Relaxed surfaces of PdSrSn2O6 (Cmmm)

Miller indices refer to the conventional cell with roughly a = 7.5 Å, b = 10.6 Å, c = 3.3 Å. A slab's termination, or an adsorbate's site, needn't be the most stable one. Unless it was free, the lattice is the bulk crystal's, which may come from another functional.

A (021) slab (24 O, 4 Pd, 8 Sn and 4 Sr atoms), relaxed in r2SCAN+rVV10:
40
Lattice="7.2852 0 0 -3.5118 6.3829 0 0 0 25.2272" pbc="T T F"
O 4.1 1.883 7.85
O -0.181 1.876 8.036
O 2.043 5.638 8.036
Sr 1.98 3.137 8.119
Sn 3.829 0.022 8.608
Sn 5.6 3.017 8.608
O -0.237 4.447 8.619
Pd -3.46 6.352 8.562
O 1.907 0.625 9.128
O 4.145 4.41 9.128
O 4.054 0.211 10.637
O 5.543 2.73 10.637
O 2.515 2.82 10.68
Sn 2.149 0.88 11.201
Sr 0.452 4.04 11.171
Sn 4.038 4.076 11.201
Pd 5.836 0.857 11.313
O -1.684 5.302 11.64
O 0.322 1.521 11.968
O 2.596 5.368 11.968
O 2.558 1.084 13.259
O 4.057 3.619 13.259
O 1.053 3.685 13.587
Pd 4.329 1.747 13.915
Sn 0.731 1.724 14.026
Sn 2.615 4.911 14.026
Sr -1.084 4.948 14.057
O -3.147 6.167 14.547
O -1.174 2.393 14.59
O 1.111 6.258 14.59
O 0.973 1.979 16.099
O 2.509 4.577 16.099
Sn -0.949 2.582 16.619
O -0.395 4.54 16.608
Sn 1.054 5.97 16.619
Pd 2.828 2.635 16.665
Sr -2.611 5.851 17.108
O 3.061 0.729 17.191
O 4.611 3.35 17.191
O 6.066 0.721 17.378
